Relaxed structures from a DFT study of B on Si's site at the Si core of the basal 30° Shockley partial in SiC (P63mc)

They can include metastable forms and reference structures, such as a clean host or a free molecule. Learned potentials proposed many of the starting structures, and made any amorphous part.

The defect in the perfect supercell (BC448Si447, net moment 1 μB), relaxed in r2SCAN:
896
Lattice="18.6574 -20.1532 -1.5388 18.6574 20.1532 1.5388 0 0 12.3107" pbc="T T T"
Si 17.768 -17.636 -0.001
C 17.769 -15.74 -0.001
Si 15.991 -15.117 -0.001
Si 21.323 -15.117 -0.001
C 15.991 -13.228 -0.001
C 21.322 -13.228 -0.001
Si 14.214 -12.597 -0.001
Si 19.545 -12.597 -0.001
Si 24.876 -12.597 -0.001
C 14.214 -10.702 -0.001
C 19.545 -10.702 -0.001
C 24.877 -10.702 -0.001
Si 10.66 -10.078 0
Si 15.991 -10.079 -0.001
Si 21.322 -10.079 -0.001
Si 26.654 -10.079 -0.001
C 10.659 -8.19 0
C 15.991 -8.19 -0.001
C 21.322 -8.19 -0.001
C 26.654 -8.19 -0.001
Si 7.104 -7.557 0
Si 12.436 -7.559 0
Si 17.768 -7.559 -0.001
Si 23.1 -7.559 -0.001
Si 28.431 -7.559 -0.001
C 7.1 -5.662 0.001
C 12.434 -5.664 0
C 17.767 -5.664 -0.001
C 23.1 -5.664 -0.001
C 28.432 -5.664 -0.001
Si 5.321 -5.037 0.001
Si 10.657 -5.04 0
Si 15.99 -5.04 -0.001
Si 21.322 -5.041 -0.001
Si 26.655 -5.041 -0.001
Si 31.987 -5.04 0
C 5.3 -3.15 0.01
C 10.655 -3.152 0
C 15.99 -3.152 -0.001
C 21.323 -3.152 -0.001
C 26.656 -3.152 -0.001
C 31.989 -3.152 0
Si 3.505 -2.526 0.015
Si 8.877 -2.521 0.001
Si 14.212 -2.521 0
Si 19.545 -2.521 -0.001
Si 24.878 -2.521 -0.001
Si 30.212 -2.521 -0.001
C 3.552 -0.629 0
C 8.881 -0.626 0
C 14.213 -0.626 0
C 19.545 -0.626 -0.001
C 24.878 -0.626 -0.001
C 30.21 -0.626 0
C 35.539 -0.629 -0.001
Si 5.328 -0.005 -0.001
Si 10.658 -0.003 0
Si 15.99 -0.003 -0.001
Si 21.323 -0.003 -0.001
Si 26.655 -0.003 -0.001
Si 31.987 -0.003 0
C 18.656 -18.26 1.541
Si 20.434 -17.636 1.539
C 15.103 -15.741 1.538
C 20.434 -15.74 1.538
Si 18.657 -15.117 1.538
C 13.326 -13.228 1.538
C 18.657 -13.228 1.538
C 23.988 -13.228 1.538
Si 16.88 -12.597 1.538
Si 22.211 -12.597 1.538
C 11.549 -10.702 1.538
C 16.88 -10.702 1.538
C 22.211 -10.702 1.538
Si 13.325 -10.079 1.538
Si 18.657 -10.079 1.538
Si 23.988 -10.079 1.538
C 7.993 -8.189 1.538
C 13.325 -8.19 1.538
C 18.657 -8.19 1.538
C 23.988 -8.19 1.538
C 29.32 -8.19 1.538
Si 9.77 -7.558 1.538
Si 15.102 -7.559 1.538
Si 20.434 -7.559 1.538
Si 25.765 -7.559 1.538
C 9.768 -5.663 1.538
C 15.101 -5.664 1.538
C 20.433 -5.664 1.538
C 25.766 -5.664 1.538
C 31.098 -5.664 1.538
Si 7.99 -5.039 1.538
Si 13.323 -5.04 1.538
Si 18.656 -5.041 1.538
Si 23.989 -5.041 1.538
Si 29.321 -5.04 1.538
C 7.985 -3.151 1.538
C 13.323 -3.152 1.538
C 18.656 -3.152 1.538
C 23.989 -3.152 1.538
C 29.322 -3.152 1.538
Si 6.204 -2.522 1.538
Si 11.545 -2.521 1.538
Si 16.879 -2.521 1.538
Si 22.212 -2.521 1.538
Si 27.545 -2.521 1.538
Si 32.878 -2.521 1.538
C 6.216 -0.627 1.538
C 11.547 -0.626 1.538
C 16.879 -0.626 1.538
C 22.211 -0.626 1.538
C 27.544 -0.626 1.538
C 32.876 -0.626 1.538
C 0.888 -0.476 1.538
Si 2.682 -0.006 1.538
Si 7.993 -0.003 1.538
Si 13.324 -0.003 1.538
Si 18.657 -0.003 1.538
Si 23.989 -0.003 1.538
Si 29.321 -0.003 1.538
Si 34.653 -0.003 1.538
C 2.668 1.894 1.538
C 7.994 1.886 1.538
C 13.325 1.886 1.538
C 18.657 1.886 1.538
C 23.988 1.886 1.538
C 29.319 1.886 1.538
C 34.65 1.886 1.538
Si 4.447 2.519 1.538
Si 9.771 2.517 1.538
Si 15.102 2.517 1.538
Si 20.434 2.517 1.538
Si 25.765 2.517 1.538
Si 31.096 2.517 1.538
C 4.442 4.414 1.538
C 9.772 4.412 1.538
C 15.103 4.412 1.538
C 20.434 4.412 1.538
C 25.765 4.412 1.538
C 31.095 4.412 1.538
Si 7.995 5.036 1.538
Si 13.326 5.036 1.538
Si 18.657 5.035 1.538
Si 23.988 5.035 1.538
Si 29.318 5.036 1.538
C 7.996 6.925 1.538
C 13.326 6.925 1.538
C 18.657 6.924 1.538
C 23.987 6.924 1.538
C 29.318 6.925 1.538
Si 11.55 7.556 1.538
Si 16.88 7.555 1.538
Si 22.211 7.555 1.538
Si 27.541 7.556 1.538
C 16.88 9.45 1.538
C 22.21 9.45 1.538
C 11.55 9.451 1.538
C 27.54 9.451 1.538
Si 13.327 10.075 1.538
Si 18.657 10.072 1.538
Si 23.986 10.075 1.539
C 13.328 11.963 1.538
C 18.658 11.961 1.539
C 23.985 11.965 1.54
Si 15.104 12.595 1.538
Si 20.434 12.59 1.538
C 15.106 14.488 1.539
C 20.434 14.482 1.537
Si 18.666 15.116 1.552
Si 16.919 17.627 1.57
C 18.727 17.028 1.656
Si 17.766 -17.634 3.082
C 17.768 -15.74 3.078
Si 15.991 -15.117 3.077
Si 21.322 -15.117 3.077
C 15.991 -13.228 3.077
C 21.322 -13.228 3.077
Si 14.214 -12.597 3.077
Si 19.545 -12.597 3.077
Si 24.876 -12.597 3.077
C 14.214 -10.702 3.077
C 19.545 -10.702 3.077
C 24.877 -10.702 3.077
Si 10.66 -10.079 3.077
Si 15.991 -10.079 3.077
Si 21.322 -10.079 3.077
Si 26.654 -10.079 3.077
C 10.659 -8.19 3.077
C 15.991 -8.19 3.077
C 21.322 -8.19 3.077
C 26.654 -8.19 3.077
Si 7.104 -7.557 3.077
Si 12.436 -7.559 3.077
Si 17.768 -7.559 3.077
Si 23.1 -7.559 3.077
Si 28.431 -7.559 3.077
C 7.1 -5.662 3.076
C 12.434 -5.664 3.077
C 17.767 -5.664 3.077
C 23.1 -5.664 3.077
C 28.432 -5.664 3.077
Si 5.321 -5.037 3.076
Si 10.657 -5.04 3.077
Si 15.99 -5.04 3.077
Si 21.322 -5.041 3.077
Si 26.655 -5.041 3.077
Si 31.987 -5.04 3.077
C 5.3 -3.15 3.067
C 10.655 -3.152 3.077
C 15.99 -3.152 3.077
C 21.323 -3.152 3.077
C 26.656 -3.152 3.077
C 31.989 -3.152 3.076
Si 3.504 -2.526 3.061
Si 8.877 -2.521 3.076
Si 14.212 -2.521 3.077
Si 19.545 -2.521 3.077
Si 24.878 -2.521 3.077
Si 30.212 -2.521 3.077
C 3.552 -0.629 3.077
C 8.881 -0.626 3.077
C 14.213 -0.626 3.077
C 19.545 -0.626 3.077
C 24.878 -0.626 3.077
C 30.21 -0.626 3.077
C 35.539 -0.629 3.077
Si 5.328 -0.005 3.078
Si 10.658 -0.003 3.077
Si 15.99 -0.003 3.077
Si 21.323 -0.003 3.077
Si 26.655 -0.003 3.077
Si 31.987 -0.003 3.077
C 5.33 1.885 3.077
C 10.659 1.886 3.077
C 15.991 1.886 3.077
C 21.322 1.886 3.077
C 26.654 1.886 3.077
C 31.985 1.886 3.077
Si 7.106 2.517 3.078
Si 12.437 2.517 3.077
Si 17.768 2.517 3.077
Si 23.099 2.517 3.077
Si 28.431 2.517 3.077
Si 33.761 2.517 3.077
C 7.107 4.412 3.077
C 12.437 4.412 3.077
C 17.768 4.412 3.077
C 23.099 4.412 3.077
C 28.43 4.412 3.077
Si 5.331 5.037 3.078
Si 10.66 5.036 3.077
Si 15.991 5.036 3.077
Si 21.322 5.035 3.077
Si 26.653 5.036 3.077
Si 31.984 5.036 3.077
C 10.661 6.925 3.077
C 15.992 6.924 3.077
C 21.322 6.924 3.077
C 26.653 6.925 3.077
Si 8.884 7.556 3.077
Si 14.215 7.556 3.077
Si 19.545 7.555 3.077
Si 24.876 7.556 3.077
Si 30.206 7.556 3.077
C 19.545 9.449 3.077
C 8.885 9.451 3.077
C 14.215 9.45 3.077
C 24.875 9.451 3.077
Si 10.662 10.075 3.077
Si 15.992 10.073 3.077
Si 21.322 10.072 3.077
Si 26.652 10.075 3.077
C 15.992 11.961 3.077
C 21.32 11.96 3.077
Si 12.439 12.594 3.077
Si 17.768 12.59 3.077
Si 23.093 12.597 3.077
C 17.769 14.482 3.077
C 23.087 14.498 3.077
Si 15.993 15.111 3.077
Si 21.304 15.116 3.077
C 15.993 16.998 3.077
C 21.183 17.028 3.077
B 19.546 17.287 3.077
C 18.727 17.027 4.498
C 18.658 -18.269 4.616
Si 20.434 -17.636 4.616
C 15.103 -15.742 4.616
C 20.434 -15.741 4.616
Si 18.657 -15.117 4.617
C 13.326 -13.229 4.616
C 18.657 -13.228 4.616
C 23.988 -13.228 4.616
Si 16.88 -12.597 4.616
Si 22.211 -12.597 4.616
C 11.548 -10.702 4.616
C 16.88 -10.702 4.616
C 22.211 -10.702 4.616
Si 13.325 -10.079 4.616
Si 18.657 -10.079 4.616
Si 23.988 -10.079 4.616
C 7.993 -8.19 4.615
C 13.325 -8.19 4.616
C 18.657 -8.19 4.616
C 23.988 -8.19 4.616
C 29.32 -8.19 4.616
Si 9.77 -7.558 4.616
Si 15.102 -7.559 4.616
Si 20.434 -7.559 4.616
Si 25.766 -7.559 4.616
C 9.768 -5.664 4.615
C 15.101 -5.664 4.616
C 20.433 -5.664 4.616
C 25.766 -5.664 4.616
C 31.099 -5.664 4.616
Si 7.99 -5.04 4.615
Si 13.323 -5.04 4.616
Si 18.656 -5.041 4.616
Si 23.989 -5.041 4.616
Si 29.322 -5.04 4.616
C 7.984 -3.151 4.612
C 13.323 -3.152 4.616
C 18.656 -3.152 4.616
C 23.989 -3.152 4.616
C 29.323 -3.152 4.616
Si 6.202 -2.521 4.609
Si 11.545 -2.521 4.616
Si 16.879 -2.521 4.616
Si 22.212 -2.521 4.616
Si 27.545 -2.521 4.616
Si 32.889 -2.521 4.608
C 0.888 -0.629 4.616
C 6.215 -0.627 4.616
C 11.547 -0.626 4.616
C 16.879 -0.626 4.616
C 22.212 -0.626 4.616
C 27.544 -0.626 4.616
C 32.875 -0.627 4.615
Si 2.663 -0.003 4.614
Si 7.992 -0.003 4.616
Si 13.324 -0.003 4.616
Si 18.657 -0.003 4.616
Si 23.989 -0.003 4.616
Si 29.321 -0.003 4.616
Si 34.651 -0.006 4.616
C 2.665 1.886 4.616
C 7.994 1.886 4.616
C 13.325 1.886 4.616
C 18.657 1.886 4.616
C 23.988 1.886 4.616
C 29.319 1.886 4.616
C 34.65 1.885 4.616
Si 4.441 2.517 4.616
Si 9.771 2.517 4.616
Si 15.102 2.517 4.616
Si 20.434 2.517 4.616
Si 25.765 2.517 4.616
Si 31.096 2.517 4.616
C 4.442 4.412 4.616
C 9.772 4.412 4.616
C 15.103 4.412 4.616
C 20.434 4.412 4.616
C 25.765 4.412 4.616
C 31.095 4.412 4.616
Si 7.995 5.036 4.616
Si 13.326 5.036 4.616
Si 18.657 5.035 4.616
Si 23.988 5.035 4.616
Si 29.318 5.036 4.616
C 7.996 6.925 4.616
C 13.326 6.925 4.616
C 18.657 6.924 4.616
C 23.988 6.924 4.616
C 29.318 6.925 4.616
Si 11.55 7.556 4.616
Si 16.88 7.555 4.616
Si 22.211 7.555 4.616
Si 27.541 7.556 4.616
C 16.88 9.45 4.616
C 22.21 9.45 4.616
C 11.55 9.451 4.616
C 27.54 9.451 4.616
Si 13.327 10.075 4.616
Si 18.657 10.072 4.616
Si 23.986 10.075 4.615
C 13.328 11.963 4.616
C 18.658 11.96 4.615
C 23.985 11.965 4.615
Si 15.104 12.595 4.616
Si 20.434 12.59 4.617
C 15.106 14.488 4.616
C 20.434 14.482 4.617
Si 18.666 15.116 4.602
Si 16.919 17.627 4.584
Si 18.649 20.147 4.632
C 17.776 14.499 6.147
C 16.017 17.004 6.138
Si 19.555 17.627 6.11
Si 17.769 -17.637 6.155
C 17.769 -15.742 6.155
Si 15.992 -15.118 6.155
Si 21.322 -15.117 6.155
C 15.991 -13.229 6.155
C 21.322 -13.228 6.155
Si 14.214 -12.597 6.155
Si 19.546 -12.597 6.155
Si 24.876 -12.597 6.155
C 14.214 -10.702 6.155
C 19.545 -10.702 6.155
C 24.877 -10.702 6.155
Si 10.66 -10.079 6.155
Si 15.991 -10.079 6.155
Si 21.322 -10.079 6.155
Si 26.654 -10.078 6.155
C 10.659 -8.19 6.154
C 15.991 -8.19 6.155
C 21.322 -8.19 6.155
C 26.654 -8.19 6.155
Si 7.105 -7.559 6.155
Si 12.436 -7.559 6.155
Si 17.768 -7.559 6.155
Si 23.1 -7.559 6.155
Si 28.432 -7.559 6.155
C 7.104 -5.665 6.155
C 12.435 -5.664 6.155
C 17.767 -5.664 6.155
C 23.1 -5.664 6.155
C 28.433 -5.664 6.155
Si 5.328 -5.041 6.155
Si 10.657 -5.04 6.154
Si 15.99 -5.04 6.155
Si 21.322 -5.041 6.155
Si 26.655 -5.041 6.155
Si 31.99 -5.039 6.154
C 5.326 -3.152 6.154
C 10.655 -3.152 6.154
C 15.989 -3.152 6.155
C 21.323 -3.152 6.155
C 26.657 -3.152 6.155
C 31.996 -3.151 6.151
Si 3.55 -2.522 6.154
Si 8.876 -2.521 6.153
Si 14.212 -2.521 6.155
Si 19.545 -2.521 6.155
Si 24.879 -2.521 6.155
Si 30.216 -2.521 6.153
C 3.551 -0.626 6.154
C 8.881 -0.626 6.155
C 14.213 -0.626 6.155
C 19.545 -0.626 6.155
C 24.878 -0.626 6.155
C 30.21 -0.626 6.154
C 35.539 -0.627 6.154
Si 5.328 -0.003 6.154
Si 10.658 -0.003 6.155
Si 15.99 -0.003 6.155
Si 21.323 -0.003 6.155
Si 26.655 -0.003 6.155
Si 31.987 -0.004 6.154
C 5.329 1.886 6.155
C 10.659 1.886 6.155
C 15.991 1.886 6.155
C 21.322 1.886 6.155
C 26.654 1.886 6.155
C 31.985 1.885 6.155
Si 7.106 2.517 6.155
Si 12.437 2.517 6.155
Si 17.768 2.517 6.155
Si 23.099 2.517 6.155
Si 28.431 2.517 6.155
Si 33.761 2.516 6.155
C 7.107 4.412 6.155
C 12.437 4.412 6.155
C 17.768 4.412 6.155
C 23.099 4.412 6.155
C 28.43 4.412 6.155
Si 5.33 5.036 6.155
Si 10.661 5.036 6.155
Si 15.991 5.036 6.155
Si 21.322 5.035 6.155
Si 26.653 5.036 6.155
Si 31.984 5.036 6.155
C 10.661 6.925 6.155
C 15.992 6.925 6.155
C 21.322 6.924 6.155
C 26.653 6.925 6.155
Si 8.884 7.556 6.155
Si 14.215 7.556 6.155
Si 19.545 7.555 6.155
Si 24.876 7.556 6.154
Si 30.206 7.556 6.155
C 19.545 9.45 6.155
C 8.885 9.451 6.155
C 14.216 9.452 6.155
C 24.875 9.451 6.154
Si 10.662 10.075 6.155
Si 15.993 10.076 6.155
Si 21.322 10.073 6.155
Si 26.652 10.075 6.154
C 15.995 11.966 6.154
C 21.322 11.961 6.155
Si 12.44 12.595 6.155
Si 17.772 12.598 6.151
Si 23.098 12.594 6.155
C 23.097 14.488 6.155
Si 15.998 15.117 6.15
Si 21.322 15.111 6.155
C 21.322 16.998 6.157
C 18.658 -18.269 7.693
Si 20.434 -17.636 7.693
C 15.103 -15.741 7.694
C 20.434 -15.741 7.693
Si 18.657 -15.117 7.693
C 13.326 -13.229 7.694
C 18.657 -13.228 7.693
C 23.988 -13.228 7.694
Si 16.88 -12.597 7.693
Si 22.211 -12.597 7.693
C 11.548 -10.702 7.694
C 16.88 -10.702 7.694
C 22.211 -10.702 7.694
Si 13.325 -10.079 7.694
Si 18.657 -10.079 7.694
Si 23.988 -10.079 7.693
C 7.994 -8.19 7.694
C 13.325 -8.19 7.694
C 18.656 -8.19 7.694
C 23.988 -8.19 7.694
C 29.321 -8.189 7.694
Si 9.77 -7.559 7.694
Si 15.102 -7.559 7.694
Si 20.434 -7.559 7.694
Si 25.766 -7.559 7.694
C 9.769 -5.664 7.694
C 15.101 -5.664 7.694
C 20.433 -5.664 7.694
C 25.766 -5.664 7.694
C 31.101 -5.663 7.694
Si 7.992 -5.041 7.694
Si 13.323 -5.04 7.694
Si 18.656 -5.041 7.694
Si 23.989 -5.041 7.694
Si 29.323 -5.04 7.694
C 7.991 -3.152 7.694
C 13.322 -3.152 7.694
C 18.656 -3.152 7.694
C 23.989 -3.152 7.694
C 29.327 -3.152 7.694
Si 6.214 -2.521 7.694
Si 11.544 -2.521 7.694
Si 16.878 -2.521 7.694
Si 22.212 -2.521 7.694
Si 27.547 -2.521 7.694
Si 32.881 -2.521 7.694
C 0.888 -0.627 7.693
C 6.216 -0.626 7.694
C 11.547 -0.626 7.694
C 16.879 -0.626 7.694
C 22.212 -0.626 7.694
C 27.544 -0.626 7.694
C 32.875 -0.626 7.694
Si 2.664 -0.003 7.693
Si 7.993 -0.003 7.694
Si 13.324 -0.003 7.694
Si 18.656 -0.003 7.694
Si 23.989 -0.003 7.693
Si 29.321 -0.003 7.694
Si 34.651 -0.004 7.693
C 2.665 1.886 7.694
C 7.994 1.886 7.694
C 13.325 1.886 7.694
C 18.657 1.886 7.694
C 23.988 1.886 7.693
C 29.32 1.886 7.694
C 34.65 1.886 7.693
Si 4.441 2.517 7.694
Si 9.771 2.517 7.694
Si 15.102 2.517 7.694
Si 20.434 2.517 7.694
Si 25.765 2.517 7.694
Si 31.096 2.517 7.694
C 4.442 4.412 7.694
C 9.772 4.412 7.694
C 15.103 4.412 7.694
C 20.434 4.412 7.694
C 25.765 4.412 7.694
C 31.096 4.412 7.694
Si 7.995 5.036 7.694
Si 13.326 5.036 7.694
Si 18.657 5.036 7.694
Si 23.988 5.036 7.693
Si 29.318 5.036 7.694
C 7.996 6.925 7.694
C 13.326 6.925 7.694
C 18.657 6.925 7.694
C 23.988 6.924 7.693
C 29.318 6.925 7.694
Si 11.55 7.556 7.694
Si 16.88 7.556 7.694
Si 22.211 7.555 7.694
Si 27.541 7.556 7.694
C 22.21 9.45 7.694
C 11.551 9.451 7.694
C 16.88 9.452 7.694
C 27.54 9.451 7.693
Si 13.328 10.076 7.694
Si 18.657 10.076 7.693
Si 23.987 10.074 7.694
C 13.329 11.964 7.693
C 18.657 11.966 7.692
C 23.986 11.962 7.694
Si 15.107 12.597 7.693
Si 20.434 12.594 7.694
C 15.11 14.492 7.692
C 20.435 14.488 7.694
Si 18.661 15.117 7.69
C 18.664 17.003 7.674
Si 16.889 17.632 7.687
Si 18.658 20.147 7.694
Si 17.766 -17.634 9.228
C 17.768 -15.74 9.231
Si 15.991 -15.117 9.232
Si 21.322 -15.117 9.232
C 15.991 -13.228 9.232
C 21.322 -13.228 9.232
Si 14.214 -12.597 9.232
Si 19.545 -12.597 9.232
Si 24.876 -12.597 9.232
C 14.214 -10.702 9.232
C 19.545 -10.702 9.232
C 24.877 -10.702 9.232
Si 10.66 -10.079 9.233
Si 15.991 -10.079 9.232
Si 21.322 -10.079 9.232
Si 26.654 -10.078 9.232
C 10.659 -8.19 9.233
C 15.991 -8.19 9.232
C 21.322 -8.19 9.232
C 26.654 -8.19 9.232
Si 7.105 -7.559 9.233
Si 12.436 -7.559 9.233
Si 17.768 -7.559 9.232
Si 23.1 -7.559 9.232
Si 28.432 -7.559 9.232
C 7.104 -5.665 9.233
C 12.435 -5.664 9.233
C 17.767 -5.664 9.232
C 23.1 -5.664 9.232
C 28.433 -5.664 9.232
Si 5.328 -5.041 9.233
Si 10.657 -5.04 9.233
Si 15.99 -5.04 9.232
Si 21.322 -5.041 9.232
Si 26.655 -5.041 9.232
Si 31.99 -5.039 9.234
C 5.326 -3.152 9.233
C 10.655 -3.152 9.234
C 15.989 -3.152 9.232
C 21.323 -3.152 9.232
C 26.657 -3.152 9.232
C 31.996 -3.151 9.236
Si 3.55 -2.522 9.233
Si 8.876 -2.521 9.235
Si 14.212 -2.521 9.233
Si 19.545 -2.521 9.232
Si 24.879 -2.521 9.232
Si 30.216 -2.521 9.234
C 3.551 -0.626 9.233
C 8.881 -0.626 9.233
C 14.213 -0.626 9.232
C 19.545 -0.626 9.232
C 24.878 -0.626 9.232
C 30.21 -0.626 9.233
C 35.539 -0.627 9.233
Si 5.328 -0.003 9.233
Si 10.658 -0.003 9.233
Si 15.99 -0.003 9.232
Si 21.323 -0.003 9.232
Si 26.655 -0.003 9.232
Si 31.987 -0.004 9.233
C 5.329 1.886 9.232
C 10.659 1.886 9.232
C 15.991 1.886 9.232
C 21.322 1.886 9.232
C 26.654 1.886 9.232
C 31.985 1.886 9.232
Si 7.106 2.517 9.232
Si 12.437 2.517 9.232
Si 17.768 2.517 9.232
Si 23.099 2.517 9.232
Si 28.431 2.517 9.232
Si 33.761 2.516 9.232
C 7.107 4.412 9.232
C 12.437 4.412 9.233
C 17.768 4.412 9.232
C 23.099 4.412 9.232
C 28.43 4.412 9.232
Si 5.33 5.036 9.232
Si 10.661 5.036 9.232
Si 15.991 5.036 9.232
Si 21.322 5.036 9.232
Si 26.653 5.036 9.232
Si 31.984 5.036 9.232
C 10.661 6.925 9.232
C 15.992 6.925 9.232
C 21.322 6.925 9.232
C 26.653 6.924 9.232
Si 8.884 7.556 9.232
Si 14.215 7.556 9.232
Si 19.545 7.556 9.232
Si 24.876 7.555 9.232
Si 30.206 7.556 9.232
C 24.875 9.45 9.232
C 8.885 9.451 9.232
C 14.216 9.452 9.232
C 19.545 9.452 9.232
Si 10.662 10.075 9.232
Si 15.993 10.076 9.232
Si 21.322 10.074 9.232
Si 26.652 10.074 9.232
C 15.994 11.966 9.232
C 21.322 11.962 9.232
Si 12.441 12.596 9.232
Si 17.77 12.598 9.232
Si 23.098 12.594 9.232
C 17.773 14.493 9.232
C 23.098 14.488 9.232
Si 15.997 15.116 9.232
Si 21.322 15.112 9.232
C 16.002 17.003 9.232
C 21.322 17 9.232
Si 19.547 17.632 9.232
C 18.656 -18.259 10.768
Si 20.434 -17.636 10.77
C 15.103 -15.741 10.771
C 20.434 -15.74 10.771
Si 18.657 -15.117 10.771
C 13.326 -13.228 10.771
C 18.657 -13.228 10.771
C 23.988 -13.228 10.771
Si 16.88 -12.597 10.771
Si 22.211 -12.597 10.771
C 11.548 -10.702 10.771
C 16.88 -10.702 10.771
C 22.211 -10.702 10.771
Si 13.325 -10.079 10.771
Si 18.657 -10.079 10.771
Si 23.988 -10.079 10.771
C 7.993 -8.19 10.772
C 13.325 -8.19 10.771
C 18.657 -8.19 10.771
C 23.988 -8.19 10.771
C 29.32 -8.19 10.771
Si 9.77 -7.558 10.772
Si 15.102 -7.559 10.771
Si 20.434 -7.559 10.771
Si 25.766 -7.559 10.771
C 9.768 -5.664 10.772
C 15.101 -5.664 10.771
C 20.433 -5.664 10.771
C 25.766 -5.664 10.771
C 31.099 -5.664 10.771
Si 7.99 -5.04 10.773
Si 13.323 -5.04 10.772
Si 18.656 -5.041 10.771
Si 23.989 -5.041 10.771
Si 29.322 -5.04 10.771
C 7.984 -3.151 10.775
C 13.323 -3.152 10.772
C 18.656 -3.152 10.771
C 23.989 -3.152 10.771
C 29.323 -3.152 10.771
Si 6.202 -2.521 10.778
Si 11.545 -2.521 10.772
Si 16.879 -2.521 10.771
Si 22.212 -2.521 10.771
Si 27.545 -2.521 10.771
Si 32.889 -2.521 10.779
C 0.888 -0.629 10.771
C 6.215 -0.627 10.772
C 11.547 -0.626 10.771
C 16.879 -0.626 10.771
C 22.212 -0.626 10.771
C 27.544 -0.626 10.771
C 32.875 -0.627 10.772
Si 2.663 -0.003 10.773
Si 7.992 -0.003 10.772
Si 13.324 -0.003 10.771
Si 18.657 -0.003 10.771
Si 23.989 -0.003 10.771
Si 29.321 -0.003 10.771
Si 34.651 -0.005 10.771
C 2.665 1.886 10.771
C 7.994 1.886 10.771
C 13.325 1.886 10.771
C 18.657 1.886 10.771
C 23.988 1.886 10.771
C 29.319 1.886 10.771
C 34.65 1.885 10.771
Si 4.441 2.517 10.771
Si 9.771 2.517 10.771
Si 15.102 2.517 10.771
Si 20.434 2.517 10.771
Si 25.765 2.517 10.771
Si 31.096 2.517 10.771
C 4.442 4.412 10.771
C 9.772 4.412 10.771
C 15.103 4.412 10.771
C 20.434 4.412 10.771
C 25.765 4.412 10.771
C 31.095 4.412 10.771
Si 7.995 5.036 10.771
Si 13.326 5.036 10.771
Si 18.657 5.036 10.771
Si 23.988 5.036 10.771
Si 29.318 5.036 10.771
C 7.996 6.925 10.771
C 13.326 6.925 10.771
C 18.657 6.925 10.771
C 23.988 6.924 10.771
C 29.318 6.925 10.771
Si 11.55 7.556 10.771
Si 16.88 7.556 10.771
Si 22.211 7.555 10.771
Si 27.541 7.556 10.771
C 22.21 9.45 10.771
C 11.551 9.451 10.771
C 16.88 9.452 10.771
C 27.54 9.451 10.771
Si 13.328 10.076 10.771
Si 18.657 10.076 10.772
Si 23.987 10.074 10.771
C 13.329 11.964 10.771
C 18.657 11.966 10.772
C 23.986 11.962 10.771
Si 15.107 12.597 10.772
Si 20.434 12.594 10.771
C 15.11 14.492 10.773
C 20.435 14.488 10.771
Si 18.661 15.117 10.774
C 18.664 17.003 10.791
Si 16.889 17.632 10.778
Si 18.658 20.147 10.771
C 5.33 1.885 12.31
C 10.659 1.886 12.31
C 15.991 1.886 12.31
C 21.322 1.886 12.31
C 26.654 1.886 12.31
C 31.985 1.886 12.31
Si 7.106 2.517 12.31
Si 12.437 2.517 12.31
Si 17.768 2.517 12.31
Si 23.099 2.517 12.31
Si 28.431 2.517 12.31
Si 33.761 2.517 12.31
C 7.107 4.412 12.31
C 12.437 4.412 12.31
C 17.768 4.412 12.31
C 23.099 4.412 12.31
C 28.43 4.412 12.31
Si 5.331 5.037 12.309
Si 10.66 5.036 12.31
Si 15.991 5.036 12.31
Si 21.322 5.035 12.31
Si 26.653 5.036 12.31
Si 31.984 5.036 12.31
C 10.661 6.925 12.31
C 15.992 6.925 12.31
C 21.322 6.924 12.31
C 26.653 6.925 12.31
Si 8.884 7.556 12.31
Si 14.215 7.556 12.31
Si 19.545 7.555 12.31
Si 24.876 7.556 12.31
Si 30.206 7.556 12.31
C 19.545 9.45 12.31
C 8.885 9.451 12.31
C 14.216 9.452 12.31
C 24.875 9.451 12.311
Si 10.662 10.075 12.31
Si 15.993 10.076 12.31
Si 21.322 10.073 12.31
Si 26.652 10.075 12.31
C 15.995 11.966 12.311
C 21.322 11.961 12.309
Si 12.44 12.595 12.31
Si 17.772 12.598 12.314
Si 23.098 12.594 12.31
C 17.776 14.499 12.318
C 23.097 14.488 12.31
Si 15.998 15.117 12.315
Si 21.322 15.111 12.309
C 16.017 17.004 12.327
C 21.322 16.998 12.308
Si 19.555 17.627 12.354
Si 18.648 20.147 13.833
